Relaxed point defects in Ca3PtAs2 (Pnma)

Each is one defect in a periodic cell, named by the atoms that it adds and removes. Nearby atoms may have rearranged, and its site needn't be the most stable one. Unless it was free, the lattice is the bulk crystal's, which may come from another functional.

One Ca vacancy (As24Ca35Pt12, charge -1, atomic moments summing to 0.7 μB), relaxed in r2SCAN+rVV10:
71
Lattice="0 0 11.4008 11.5873 0 0 0 12.9674 0" pbc="T T T"
As 9.384 1.077 0.038
As 9.385 5.393 0.004
As 9.384 9.731 0.004
As 2.265 3.301 0.055
As 2.268 11.83 0.059
Ca 4.305 1.081 0.516
Ca 4.428 5.396 0.595
Ca 4.428 9.73 0.595
Ca 0.651 1.087 1.381
Ca 0.644 5.411 1.411
Ca 0.644 9.726 1.412
Pt 7.246 1.081 1.491
Pt 7.295 5.401 1.497
Pt 7.295 9.726 1.498
Ca 9.063 3.233 2.205
As 5.957 3.257 2.172
As 5.942 7.567 2.198
Ca 9.065 7.564 2.234
As 5.957 11.877 2.17
Ca 9.062 11.896 2.205
Ca 3.241 3.256 3.4
Ca 3.241 11.872 3.397
As 0.123 3.251 3.541
As 0.15 7.563 3.525
Ca 3.263 7.563 3.515
As 0.122 11.876 3.542
Pt 1.437 1.081 4.15
Pt 1.469 5.393 4.227
Pt 1.47 9.735 4.226
Ca 6.437 1.084 4.264
Ca 6.431 5.385 4.3
Ca 6.431 9.754 4.3
Ca 10.162 1.079 5.11
Ca 10.186 5.38 5.116
Ca 10.186 9.749 5.116
As 3.646 1.081 5.438
As 3.562 5.39 5.7
As 8.007 7.567 5.735
As 3.566 9.741 5.696
As 7.983 3.252 5.751
As 7.983 11.884 5.754
Ca 1.386 7.566 6.318
Ca 1.449 3.127 6.366
Ca 1.45 12.004 6.364
Ca 5.108 3.169 7.087
Ca 5.157 7.561 7.078
Ca 5.108 11.955 7.086
Pt 10.113 3.231 7.231
Pt 10.101 7.567 7.22
Pt 10.114 11.901 7.234
Ca 8.301 1.085 7.915
As 11.415 1.083 7.876
Ca 8.321 5.393 7.939
As 11.438 5.391 7.88
Ca 8.321 9.742 7.938
As 11.439 9.743 7.881
Ca 2.517 5.379 9.149
As 5.607 1.08 9.201
As 5.624 5.379 9.199
As 5.624 9.747 9.198
Ca 2.518 9.758 9.152
Pt 4.281 3.234 9.896
Pt 4.336 7.568 9.867
Pt 4.284 11.903 9.897
Ca 11.048 3.179 9.995
Ca 10.97 7.56 9.999
Ca 11.047 11.941 9.998
Ca 7.163 3.224 10.795
Ca 7.205 7.565 10.809
Ca 7.161 11.905 10.796
As 2.232 7.565 11.323

One interstitial Ca atom (As24Ca37Pt12, charge +2), relaxed in r2SCAN+rVV10:
73
Lattice="0 0 11.4008 11.5873 0 0 0 12.9674 0" pbc="T T T"
As 9.317 1.095 0.033
As 9.316 9.742 0.033
As 9.385 5.415 0.052
Ca 4.459 1.261 0.521
Ca 4.416 9.603 0.537
Ca 4.37 5.419 0.587
Ca 0.467 1.248 1.297
Ca 0.496 9.622 1.307
Ca 0.627 5.42 1.366
Pt 7.249 1.115 1.498
Pt 7.266 5.425 1.494
Pt 7.233 9.718 1.493
As 5.929 3.292 2.177
As 5.92 7.557 2.174
Ca 9.048 7.569 2.239
As 5.755 11.917 2.169
Ca 2.67 11.977 2.169
Ca 9.042 3.28 2.251
Ca 8.968 11.898 2.262
Ca 3.251 3.243 3.441
Ca 3.242 7.601 3.432
As 0.144 11.896 3.416
As 0.184 3.199 3.518
As 0.179 7.631 3.507
Pt 1.451 5.421 4.137
Pt 1.687 0.929 4.162
Pt 1.734 9.967 4.152
Ca 6.493 1.226 4.29
Ca 6.416 5.428 4.281
Ca 6.503 9.614 4.291
Ca 4.034 11.894 4.508
Ca 10.226 1.107 5.064
Ca 10.191 5.423 5.07
Ca 10.232 9.726 5.061
As 3.57 5.416 5.603
As 7.962 11.901 5.614
As 8.028 3.286 5.69
As 8.032 7.556 5.698
As 3.532 1.225 5.925
As 3.547 9.597 5.922
Ca 1.371 3.302 6.278
Ca 1.37 7.539 6.266
Ca 1.317 11.909 6.359
Ca 5.193 3.336 7.102
Ca 5.205 7.491 7.107
Pt 10.041 11.902 7.145
Pt 10.111 3.256 7.18
Pt 10.123 7.577 7.184
Ca 5.291 11.896 7.344
As 11.378 1.105 7.84
As 11.381 9.74 7.831
Ca 8.302 1.122 7.878
Ca 8.328 5.422 7.888
As 11.419 5.419 7.863
Ca 8.304 9.715 7.882
Ca 2.527 1.136 9.066
Ca 2.504 5.422 9.149
Ca 2.533 9.698 9.053
As 5.658 1.116 9.24
As 5.668 5.416 9.212
As 5.655 9.717 9.25
Pt 4.319 3.312 9.862
Pt 4.32 7.53 9.868
Ca 10.823 11.893 9.935
Ca 10.927 3.268 9.961
Ca 10.925 7.562 9.962
Pt 4.274 11.913 9.987
Ca 7.215 3.293 10.789
Ca 7.213 7.556 10.786
Ca 7.143 11.903 10.822
As 1.953 11.883 10.963
As 2.203 3.255 11.324
As 2.196 7.58 11.321

One interstitial Ca atom (As24Ca37Pt12, charge +1, atomic moments summing to 0.4 μB), loosely relaxed in r2SCAN+rVV10:
73
Lattice="0 0 11.4008 11.5873 0 0 0 12.9674 0" pbc="T T T"
As 9.322 1.096 0.025
As 9.389 5.419 0.043
As 9.326 9.743 0.046
Ca 4.448 1.25 0.53
Ca 4.369 5.428 0.589
Ca 4.376 9.6 0.58
Ca 0.483 1.232 1.303
Ca 0.559 9.615 1.315
Ca 0.63 5.429 1.365
Pt 7.248 1.11 1.503
Pt 7.27 5.428 1.496
Pt 7.229 9.73 1.503
Ca 2.67 11.939 2.137
As 5.928 3.292 2.173
Ca 9.043 3.271 2.239
As 5.932 7.555 2.178
Ca 9.054 7.583 2.234
As 5.781 11.926 2.181
Ca 8.983 11.901 2.258
Ca 3.243 3.234 3.43
Ca 3.233 7.655 3.407
As 0.132 11.91 3.408
As 0.175 3.207 3.515
As 0.164 7.617 3.509
Pt 1.467 5.425 4.134
Pt 1.697 0.923 4.166
Pt 1.727 9.964 4.152
Ca 6.498 1.219 4.289
Ca 6.404 5.427 4.279
Ca 6.494 9.617 4.294
Ca 4.013 11.86 4.489
Ca 10.227 1.097 5.052
Ca 10.194 5.423 5.069
Ca 10.272 9.739 5.065
As 3.575 5.424 5.6
As 7.948 11.9 5.634
As 8.019 3.29 5.691
As 8.026 7.554 5.695
As 3.54 1.216 5.925
As 3.521 9.602 5.969
Ca 1.369 3.294 6.265
Ca 1.357 7.569 6.256
Ca 1.311 11.879 6.347
Ca 5.197 3.336 7.103
Ca 5.192 7.505 7.112
Pt 10.109 3.255 7.175
Pt 10.115 7.579 7.183
Pt 10.041 11.901 7.152
Ca 5.272 11.883 7.351
As 11.38 1.106 7.834
Ca 8.302 1.125 7.873
Ca 8.329 5.421 7.885
As 11.425 5.418 7.851
Ca 8.299 9.713 7.875
As 11.364 9.731 7.874
Ca 2.534 1.134 9.056
Ca 2.507 5.423 9.14
Ca 2.533 9.705 9.061
As 5.664 1.116 9.243
As 5.676 5.417 9.213
As 5.663 9.72 9.276
Pt 4.322 3.313 9.866
Pt 4.328 7.53 9.869
Ca 10.828 11.895 9.939
Ca 10.926 3.267 9.955
Ca 10.934 7.564 9.967
Pt 4.28 11.912 10.004
Ca 7.218 3.289 10.792
Ca 7.211 7.567 10.798
Ca 7.142 11.906 10.837
As 1.94 11.909 10.921
As 2.198 3.262 11.315
As 2.184 7.552 11.28

One interstitial Pt atom (As24Ca36Pt13, charge +2), loosely relaxed in r2SCAN+rVV10:
73
Lattice="0 0 11.4008 11.5873 0 0 0 12.9674 0" pbc="T T T"
As 2.212 3.245 0.008
As 2.229 7.565 0.008
As 2.23 11.893 0.007
As 9.316 9.726 0.091
Pt 9.169 3.243 0.425
Ca 4.37 1.079 0.558
Ca 4.369 5.407 0.558
Ca 4.364 9.726 0.571
Ca 0.546 1.147 1.399
Pt 7.443 1.221 1.444
Ca 0.542 5.344 1.398
Pt 7.438 5.262 1.448
Ca 0.627 9.729 1.397
Pt 7.137 9.721 1.543
As 6.031 7.43 2.116
As 6.036 12.023 2.118
As 5.972 3.24 2.194
Ca 9.049 7.596 2.317
Ca 9.051 11.85 2.31
Ca 8.857 3.239 3.07
Ca 3.24 3.235 3.449
Ca 3.276 7.538 3.394
Ca 3.276 11.908 3.392
As 0.165 7.566 3.507
As 0.162 11.879 3.503
As 0.144 3.239 3.583
Pt 1.511 9.721 4.14
Pt 1.476 1.068 4.169
Pt 1.478 5.402 4.168
Ca 6.385 1.032 4.337
Ca 6.387 5.455 4.336
Ca 6.458 9.73 4.31
Ca 10.239 9.725 5.105
Ca 10.258 0.985 5.165
Ca 10.261 5.49 5.163
As 3.643 9.723 5.536
As 3.582 1.068 5.626
As 3.587 5.41 5.616
As 8.038 7.564 5.708
As 8.033 11.885 5.717
As 7.952 3.24 5.842
Ca 1.435 3.241 6.308
Ca 1.449 7.589 6.265
Ca 1.446 11.856 6.264
Ca 5.119 3.236 7.061
Ca 5.147 7.579 7.06
Ca 5.149 11.861 7.063
Pt 10.137 3.242 7.167
Pt 10.133 7.594 7.22
Pt 10.132 11.857 7.223
As 11.453 1.05 7.876
As 11.449 5.434 7.881
Ca 8.31 9.725 7.872
As 11.468 9.725 7.873
Ca 8.347 1.076 7.967
Ca 8.343 5.41 7.961
As 5.584 1.047 9.146
As 5.578 5.432 9.14
Ca 2.508 1.01 9.151
Ca 2.499 5.474 9.163
Ca 2.516 9.727 9.202
As 5.633 9.722 9.177
Pt 4.151 3.244 9.813
Ca 11.18 3.234 9.842
Pt 4.299 7.588 9.879
Pt 4.301 11.866 9.88
Ca 11.01 7.637 9.999
Ca 11.012 11.806 9.998
Ca 6.803 3.248 10.607
Ca 7.147 7.596 10.751
Ca 7.149 11.854 10.75
As 9.417 0.866 11.35
As 9.411 5.618 11.354

One interstitial Pt atom (As24Ca36Pt13, charge -2), loosely relaxed in r2SCAN+rVV10:
73
Lattice="0 0 11.4008 11.5873 0 0 0 12.9674 0" pbc="T T T"
As 2.184 7.557 0.016
As 9.333 5.403 0.067
As 9.363 9.738 0.072
Ca 4.434 1.065 0.527
Ca 4.334 5.375 0.609
Ca 4.356 9.739 0.604
Pt 7.13 1.09 1.405
Ca 0.583 5.348 1.43
Ca 0.608 9.75 1.435
Ca 0.991 1.022 1.473
Pt 7.172 5.498 1.518
Pt 7.227 9.684 1.53
Pt 9.952 1.253 1.702
As 5.882 3.255 2.191
As 5.88 7.597 2.219
Ca 9.05 7.573 2.239
As 5.899 11.878 2.207
Ca 8.967 11.815 2.412
Ca 8.844 3.452 2.553
As 0.154 3.235 3.488
As 0.127 7.56 3.538
Ca 3.232 7.551 3.473
As 0.213 11.826 3.54
Ca 3.295 3.241 3.552
Ca 3.33 11.874 3.599
Pt 1.512 5.386 4.207
Pt 1.533 9.718 4.232
Pt 1.552 1.077 4.258
Ca 6.486 1.086 4.254
Ca 6.373 5.453 4.33
Ca 6.421 9.714 4.33
Ca 10.183 1.084 4.937
Ca 10.26 5.41 5.149
Ca 10.245 9.716 5.131
As 3.628 1.081 5.724
As 8.005 3.294 5.73
As 3.615 5.419 5.718
As 8.023 7.562 5.736
As 3.609 9.684 5.741
As 8.026 11.86 5.718
Ca 1.396 3.25 6.307
Ca 1.395 7.543 6.32
Ca 1.405 11.877 6.332
Ca 5.195 3.256 7.086
Ca 5.179 7.552 7.142
Ca 5.201 11.871 7.077
Pt 10.135 3.242 7.197
Pt 10.141 11.887 7.187
Pt 10.104 7.56 7.253
As 11.448 1.085 7.821
Ca 8.321 1.08 7.898
Ca 8.328 5.384 7.943
As 11.43 5.404 7.938
Ca 8.333 9.748 7.926
As 11.433 9.713 7.921
Ca 2.512 1.083 9.132
As 5.596 1.074 9.128
Ca 2.515 5.398 9.18
As 5.638 5.424 9.238
Ca 2.526 9.702 9.154
As 5.645 9.688 9.22
Pt 4.316 3.232 9.835
Pt 4.314 11.887 9.817
Pt 4.275 7.553 9.93
Ca 10.909 11.932 10.034
Ca 10.895 3.147 10.074
Ca 10.933 7.56 10.06
Ca 7.137 3.313 10.82
Ca 7.188 7.584 10.812
Ca 7.118 11.804 10.809
As 8.979 1.051 10.864
As 2.213 3.247 11.308
As 2.211 11.84 11.274

One interstitial Pt atom (As24Ca36Pt13, charge +1, atomic moments summing to 0.6 μB), relaxed in r2SCAN+rVV10:
73
Lattice="0 0 11.4008 11.5873 0 0 0 12.9674 0" pbc="T T T"
As 2.214 3.242 0.003
As 2.223 7.565 0.001
As 2.225 11.892 0.003
As 9.332 9.722 0.064
Pt 9.238 3.241 0.416
Ca 4.377 1.075 0.578
Ca 4.374 5.408 0.577
Ca 4.378 9.724 0.582
Ca 0.532 1.153 1.389
Ca 0.529 5.332 1.391
Ca 0.618 9.732 1.39
Pt 7.438 1.221 1.459
Pt 7.423 5.262 1.455
Pt 7.169 9.724 1.526
As 6.011 7.456 2.129
As 6.011 12.007 2.125
As 5.931 3.242 2.214
Ca 9.038 7.589 2.281
Ca 9.033 11.855 2.292
Ca 8.832 3.245 3.043
Ca 3.238 3.241 3.444
Ca 3.271 7.541 3.393
Ca 3.272 11.905 3.396
As 0.157 7.565 3.497
As 0.155 11.875 3.499
As 0.133 3.242 3.582
Pt 1.509 9.727 4.146
Pt 1.472 1.074 4.166
Pt 1.475 5.406 4.172
Ca 6.374 1.036 4.311
Ca 6.37 5.46 4.313
Ca 6.453 9.728 4.286
Ca 10.23 9.72 5.098
Ca 10.254 0.99 5.156
Ca 10.259 5.491 5.159
As 3.577 1.066 5.635
As 3.579 5.414 5.639
As 3.633 9.72 5.573
As 8.031 7.562 5.716
As 8.024 11.886 5.717
As 7.949 3.245 5.839
Ca 1.43 3.241 6.298
Ca 1.434 7.588 6.255
Ca 1.436 11.863 6.258
Ca 5.129 3.235 7.062
Ca 5.163 7.575 7.071
Ca 5.156 11.866 7.073
Pt 10.139 3.241 7.157
Pt 10.132 7.589 7.217
Pt 10.122 11.854 7.215
As 11.466 1.047 7.854
As 11.464 5.432 7.864
Ca 8.314 9.719 7.892
As 11.471 9.726 7.866
Ca 8.356 1.081 7.977
Ca 8.356 5.405 7.98
Ca 2.513 1.011 9.157
As 5.595 1.053 9.155
As 5.591 5.426 9.152
Ca 2.51 5.469 9.16
Ca 2.522 9.73 9.201
As 5.639 9.724 9.184
Pt 4.164 3.241 9.821
Ca 11.186 3.229 9.83
Pt 4.301 7.585 9.884
Pt 4.306 11.866 9.884
Ca 11.002 7.627 9.997
Ca 11.008 11.811 9.996
Ca 6.828 3.247 10.657
Ca 7.157 7.598 10.77
Ca 7.162 11.863 10.773
As 9.436 0.845 11.35
As 9.42 5.631 11.344

One interstitial Pt atom (As24Ca36Pt13, charge -1, atomic moments summing to 0.3 μB), relaxed in r2SCAN+rVV10:
73
Lattice="0 0 11.4008 11.5873 0 0 0 12.9674 0" pbc="T T T"
As 2.173 7.51 0.013
As 9.404 9.738 0.083
Ca 4.481 1.038 0.556
Ca 4.362 5.379 0.6
Ca 4.38 9.722 0.61
Ca 0.482 5.24 1.348
Pt 10.394 2.157 1.429
Ca 0.627 9.696 1.405
Ca 1.086 0.867 1.46
Pt 7.262 1.161 1.477
Pt 7.152 5.509 1.479
Pt 7.32 9.765 1.559
Ca 9.156 12.047 2.115
As 5.85 3.237 2.234
Ca 9.04 7.498 2.241
As 5.898 7.644 2.207
As 5.967 11.899 2.224
Ca 8.653 3.549 2.84
Ca 3.201 7.505 3.425
As 0.071 3.073 3.481
Ca 3.245 3.218 3.495
As 0.124 7.549 3.507
As 0.2 11.826 3.537
Ca 3.352 11.822 3.621
Pt 1.367 5.324 4.103
Pt 1.485 9.674 4.21
Pt 1.534 1.048 4.261
Ca 6.387 1.063 4.333
Ca 6.362 5.514 4.34
Ca 6.443 9.724 4.335
Ca 10.167 1.022 5.074
Ca 10.166 9.717 5.083
Ca 10.153 5.474 5.151
As 3.495 5.38 5.634
As 3.589 1.051 5.747
As 3.572 9.678 5.723
As 7.958 3.248 5.806
As 7.966 7.588 5.831
As 8.008 11.888 5.764
Ca 1.346 3.247 6.275
Ca 1.368 7.508 6.282
Ca 1.397 11.84 6.339
Ca 5.154 3.251 7.085
Ca 5.137 7.535 7.122
Ca 5.192 11.849 7.101
Pt 10.107 3.234 7.195
Pt 10.123 11.868 7.218
Pt 10.108 7.571 7.251
As 11.451 1.072 7.855
As 11.432 5.385 7.909
Ca 8.311 9.728 7.938
As 11.433 9.702 7.888
Ca 8.333 1.087 7.983
Ca 8.328 5.396 8.017
Ca 2.555 1.08 9.126
Ca 2.532 9.665 9.132
As 5.637 1.051 9.178
Ca 2.5 5.363 9.212
As 5.606 5.413 9.177
As 5.634 9.675 9.222
Pt 4.339 11.868 9.835
Pt 4.364 3.232 9.871
Pt 4.263 7.539 9.924
Ca 10.94 3.179 10.031
Ca 10.924 7.544 10.039
Ca 10.975 11.864 9.991
Ca 7.168 7.597 10.804
Ca 7.137 11.799 10.803
Ca 7.195 3.322 10.865
As 9.104 1.015 11.099
As 2.228 11.776 11.244
As 2.266 3.178 11.347
As 9.256 5.42 11.339

One interstitial As atom (As25Ca36Pt12, charge +1), loosely relaxed in r2SCAN+rVV10:
73
Lattice="0 0 11.4008 11.5873 0 0 0 12.9674 0" pbc="T T T"
As 9.338 9.713 0.008
As 2.242 3.239 0.065
Ca 4.354 9.713 0.539
Ca 4.394 0.993 0.555
Ca 4.387 5.477 0.552
Ca 0.639 1.011 1.32
Ca 0.632 5.466 1.313
Ca 0.581 9.715 1.346
Pt 7.235 1.098 1.362
Pt 7.235 5.36 1.365
Pt 7.24 9.717 1.485
Ca 9.348 3.234 1.635
As 5.913 7.563 2.148
As 5.917 11.873 2.135
Ca 9.012 7.519 2.171
Ca 9.015 11.913 2.152
As 6.11 3.233 2.251
As 0.125 3.227 3.444
Ca 3.254 3.237 3.392
Ca 3.221 7.574 3.423
Ca 3.217 11.851 3.403
As 0.1 7.557 3.457
As 0.095 11.876 3.457
As 8.123 3.21 4.043
Pt 1.426 1.082 4.082
Pt 1.41 5.385 4.081
Pt 1.432 9.716 4.139
Ca 6.338 0.928 4.277
Ca 6.352 5.529 4.285
Ca 6.398 9.727 4.269
Ca 10.121 1.066 5.028
Ca 10.106 5.382 5.032
Ca 10.146 9.723 5.024
As 3.534 1.062 5.544
As 3.521 5.401 5.568
As 3.536 9.719 5.621
As 7.995 7.563 5.695
As 7.983 11.887 5.715
Ca 1.341 3.233 6.196
Ca 1.367 7.543 6.226
Ca 1.366 11.896 6.224
As 7.683 3.285 6.369
Ca 4.923 3.228 7.112
Ca 5.118 7.551 7.054
Pt 10.125 7.588 7.148
Ca 5.115 11.883 7.056
Pt 10.029 3.23 7.188
Pt 10.113 11.853 7.155
As 11.42 1.092 7.787
As 11.416 5.384 7.791
As 11.423 9.725 7.815
Ca 8.289 9.719 7.859
Ca 8.321 0.953 8.035
Ca 8.335 5.548 8.058
Ca 2.486 5.393 9.146
Ca 2.507 9.725 9.079
Ca 2.47 1.076 9.182
As 5.546 1.057 9.152
As 5.562 5.406 9.163
As 5.609 9.714 9.151
Pt 4.27 7.572 9.83
Pt 4.272 11.872 9.841
Pt 4.265 3.239 9.938
Ca 10.992 3.233 9.876
Ca 10.949 7.609 9.938
Ca 10.938 11.818 9.939
Ca 7.119 3.234 10.647
Ca 7.122 7.6 10.766
Ca 7.127 11.834 10.754
As 9.299 1.019 11.193
As 9.301 5.455 11.203
As 2.171 7.578 11.293
As 2.172 11.855 11.311

One interstitial As atom (As25Ca36Pt12, charge -1), loosely relaxed in r2SCAN+rVV10:
73
Lattice="0 0 11.4008 11.5873 0 0 0 12.9674 0" pbc="T T T"
As 9.46 1.077 0.041
As 2.283 3.286 0.015
As 9.43 9.706 0.003
As 2.282 11.842 0.007
Ca 4.479 5.426 0.519
Ca 4.482 9.7 0.516
Ca 4.459 1.077 0.65
Ca 0.649 5.432 1.326
Ca 0.649 9.708 1.33
Ca 0.692 1.078 1.427
Pt 7.343 1.08 1.418
Pt 7.332 5.407 1.438
Pt 7.337 9.726 1.444
As 6.031 3.283 2.086
As 5.981 7.568 2.12
As 6.027 11.846 2.084
Ca 9.137 3.246 2.168
Ca 9.063 7.562 2.197
Ca 9.135 11.881 2.179
Ca 3.272 11.79 3.25
Ca 3.276 3.326 3.25
Ca 3.314 7.562 3.423
As 0.215 3.207 3.49
As 0.133 7.562 3.453
As 0.214 11.915 3.494
Ca 6.838 1.087 4.146
Pt 1.452 5.472 4.089
Pt 1.456 9.65 4.097
Pt 1.663 1.079 4.236
Ca 6.445 5.358 4.232
Ca 6.445 9.773 4.234
As 4.193 1.069 4.791
Ca 10.402 1.08 5.142
Ca 10.17 5.398 5.056
Ca 10.174 9.725 5.054
As 3.591 5.387 5.563
As 8.004 7.563 5.644
As 3.589 9.733 5.58
As 8.077 3.263 5.69
As 8.084 11.867 5.674
Ca 1.281 3.489 6.245
Ca 1.277 11.642 6.247
Ca 1.41 7.56 6.253
As 2.631 1.083 6.628
Ca 5.033 3.099 6.997
Ca 5.167 7.552 7.009
Ca 5.037 12.021 6.996
Pt 10.07 7.561 7.157
Pt 10.13 3.218 7.256
Pt 10.129 11.904 7.252
Ca 8.249 1.077 7.796
Ca 8.305 5.384 7.846
Ca 8.3 9.745 7.828
As 11.429 5.457 7.877
As 11.425 9.672 7.877
As 11.301 1.078 8.056
Ca 2.558 5.374 9.149
As 5.658 5.383 9.111
As 5.663 9.738 9.108
Ca 2.562 9.75 9.14
As 5.66 1.077 9.198
Ca 2.455 1.081 9.403
Pt 4.351 7.562 9.801
Pt 4.37 3.24 9.897
Pt 4.372 11.885 9.891
Ca 10.99 3.254 10.037
Ca 10.982 7.566 9.969
Ca 10.989 11.857 10.038
Ca 7.245 3.233 10.726
Ca 7.235 7.571 10.728
Ca 7.251 11.894 10.729
As 2.256 7.566 11.309
As 9.424 5.416 11.385

One interstitial As atom (As25Ca36Pt12, charge -3), relaxed in r2SCAN+rVV10:
73
Lattice="0 0 11.4008 11.5873 0 0 0 12.9674 0" pbc="T T T"
As 9.439 5.423 0.001
As 2.247 7.571 0.028
As 9.436 9.694 0.001
As 9.436 1.078 0.106
Ca 4.573 1.077 0.397
Ca 4.408 5.345 0.574
Ca 4.421 9.774 0.572
Ca 0.903 1.088 1.383
Ca 0.661 5.363 1.38
Ca 0.658 9.776 1.385
Pt 7.307 1.081 1.545
Pt 7.357 5.395 1.503
Pt 7.371 9.74 1.507
As 5.922 7.571 2.149
Ca 9.11 3.229 2.233
As 5.986 3.341 2.172
Ca 9.072 7.559 2.216
As 5.99 11.788 2.17
Ca 9.105 11.902 2.244
As 3.376 1.087 2.665
As 0.118 7.562 3.484
Ca 3.23 7.566 3.452
As 0.158 3.267 3.563
As 0.155 11.865 3.564
Ca 3.361 3.445 3.737
Ca 3.344 11.68 3.708
Ca 6.13 1.081 4.204
Pt 1.434 5.448 4.247
Pt 1.454 1.09 4.316
Ca 6.429 5.448 4.268
Pt 1.426 9.679 4.251
Ca 6.42 9.687 4.272
Ca 10.222 1.081 5.09
Ca 10.142 5.383 5.087
Ca 10.136 9.746 5.079
As 7.939 3.253 5.689
As 7.981 7.564 5.702
As 7.935 11.877 5.69
As 3.522 5.47 5.819
As 3.532 9.658 5.806
As 3.389 1.082 6.089
Ca 1.335 7.567 6.301
Ca 1.282 3.184 6.379
Ca 1.283 11.947 6.371
Ca 5.146 3.249 7.121
Ca 5.191 7.559 7.141
Ca 5.141 11.873 7.113
Pt 10.03 3.241 7.214
Pt 10.063 7.565 7.192
Pt 10.03 11.885 7.21
Ca 8.238 1.08 7.793
Ca 8.31 5.407 7.92
As 11.395 5.433 7.857
Ca 8.309 9.727 7.918
As 11.396 9.7 7.852
As 11.276 1.08 7.967
Ca 2.507 1.08 9.105
Ca 2.556 5.443 9.064
Ca 2.553 9.683 9.077
As 5.714 1.077 9.159
As 5.7 5.433 9.231
As 5.699 9.69 9.229
Pt 4.367 3.267 9.844
Pt 4.367 11.851 9.842
Pt 4.319 7.559 9.944
Ca 10.948 3.233 9.991
Ca 11.005 7.559 9.993
Ca 10.946 11.882 9.99
Ca 7.238 3.232 10.806
Ca 7.228 7.568 10.809
Ca 7.242 11.903 10.804
As 2.131 3.331 11.045
As 2.132 11.809 11.05

Ca in place of one Pt atom (As24Ca37Pt11, charge +2), relaxed in r2SCAN+rVV10:
72
Lattice="0 0 11.4008 11.5873 0 0 0 12.9674 0" pbc="T T T"
As 2.213 3.225 0.006
As 9.374 5.391 0.007
As 9.372 9.724 0.001
As 2.213 11.909 0.011
As 2.253 7.566 0.062
Ca 4.432 1.079 0.584
Ca 4.438 5.399 0.611
Ca 4.441 9.721 0.614
Ca 0.565 1.085 1.336
Ca 0.618 5.405 1.398
Ca 0.616 9.727 1.399
Pt 7.324 1.08 1.49
Pt 7.286 5.403 1.505
Pt 7.287 9.725 1.503
Ca 9.096 11.868 2.142
As 5.981 3.234 2.178
Ca 9.092 3.257 2.154
As 5.983 7.565 2.18
Ca 9.065 7.564 2.205
As 5.986 11.894 2.177
Ca 3.308 3.3 3.425
Ca 3.308 7.562 3.428
Ca 3.307 11.828 3.421
As 0.14 3.267 3.513
As 0.152 7.565 3.525
As 0.136 11.862 3.513
Pt 1.513 5.461 4.199
Pt 1.515 9.665 4.196
Ca 6.394 1.081 4.264
Ca 6.465 5.418 4.295
Ca 6.465 9.716 4.294
Ca 1.046 1.081 4.928
Ca 9.729 1.072 5.069
Ca 10.173 5.425 5.094
Ca 10.171 9.704 5.092
As 3.691 1.078 5.507
As 3.656 5.424 5.611
As 3.657 9.705 5.605
As 7.974 3.267 5.791
As 8.029 7.565 5.753
As 7.97 11.858 5.807
Ca 1.438 7.566 6.319
Ca 1.501 3.637 6.49
Ca 1.498 11.492 6.489
Ca 5.195 3.218 7.105
Pt 10.169 3.214 7.141
Ca 5.186 7.564 7.115
Ca 5.19 11.902 7.11
Pt 10.114 7.563 7.228
Pt 10.17 11.907 7.153
As 11.548 1.078 7.682
Ca 8.32 5.388 7.937
As 11.429 5.451 7.93
Ca 8.32 9.734 7.944
As 11.428 9.676 7.931
Ca 8.377 1.082 8.043
Ca 2.528 1.079 9.184
As 5.626 1.076 9.227
As 5.624 5.391 9.207
As 5.622 9.731 9.211
Ca 2.506 5.459 9.321
Ca 2.503 9.672 9.328
Pt 4.277 3.252 9.876
Pt 4.342 7.563 9.922
Pt 4.276 11.873 9.883
Ca 10.961 3.251 9.962
Ca 10.961 11.866 9.967
Ca 10.929 7.556 10.052
Ca 7.167 3.26 10.787
Ca 7.205 7.563 10.789
Ca 7.167 11.87 10.783
As 9.375 1.076 11.33

Ca in place of one Pt atom (As24Ca37Pt11, charge +1, atomic moments summing to 0.3 μB), loosely relaxed in r2SCAN+rVV10:
72
Lattice="0 0 11.4008 11.5873 0 0 0 12.9674 0" pbc="T T T"
As 2.257 7.565 0.069
Ca 4.331 1.076 0.645
Ca 4.431 5.386 0.62
Ca 4.43 9.737 0.623
Ca 0.716 1.081 1.369
Ca 0.62 5.397 1.39
Ca 0.626 9.736 1.389
Pt 7.297 1.08 1.502
Pt 7.296 5.401 1.506
Pt 7.292 9.725 1.505
Ca 9.093 3.245 2.135
Ca 9.098 11.88 2.126
As 5.98 3.245 2.189
As 5.984 7.564 2.176
Ca 9.071 7.563 2.199
As 5.985 11.885 2.192
Ca 3.284 3.166 3.414
Ca 3.309 7.562 3.425
Ca 3.285 11.958 3.42
As 0.084 3.307 3.519
As 0.164 7.565 3.521
As 0.089 11.821 3.516
Pt 1.533 5.436 4.188
Pt 1.533 9.683 4.187
Ca 6.356 1.083 4.286
Ca 6.456 5.411 4.294
Ca 6.453 9.723 4.296
Ca 1.097 1.081 4.811
Ca 9.736 1.075 5.073
Ca 10.169 5.429 5.091
Ca 10.169 9.699 5.093
As 3.66 5.413 5.601
As 3.66 9.72 5.6
As 3.677 1.08 5.728
As 7.96 3.264 5.811
As 8.018 7.565 5.754
As 7.96 11.861 5.819
Ca 1.434 7.564 6.298
Ca 1.507 3.613 6.486
Ca 1.496 11.514 6.481
Ca 5.203 3.226 7.143
Pt 10.164 3.22 7.146
Ca 5.183 7.563 7.116
Ca 5.202 11.896 7.145
Pt 10.109 7.563 7.223
Pt 10.163 11.903 7.155
As 11.548 1.078 7.632
Ca 8.325 5.391 7.948
As 11.432 5.454 7.917
As 11.432 9.671 7.918
Ca 8.325 9.734 7.953
Ca 8.384 1.082 8.059
Ca 2.566 1.081 9.1
As 5.633 5.402 9.219
As 5.634 9.72 9.223
As 5.653 1.077 9.297
Ca 2.51 5.469 9.302
Ca 2.508 9.661 9.302
Pt 4.289 3.257 9.886
Pt 4.341 7.563 9.933
Pt 4.29 11.868 9.886
Ca 10.968 3.241 9.952
Ca 10.935 7.556 10.042
Ca 10.966 11.877 9.954
Ca 7.165 3.252 10.802
Ca 7.206 7.564 10.795
Ca 7.166 11.878 10.799
As 9.388 1.077 11.345
As 2.173 3.259 11.31
As 2.17 11.875 11.304
As 9.377 5.396 11.394
As 9.377 9.722 11.392
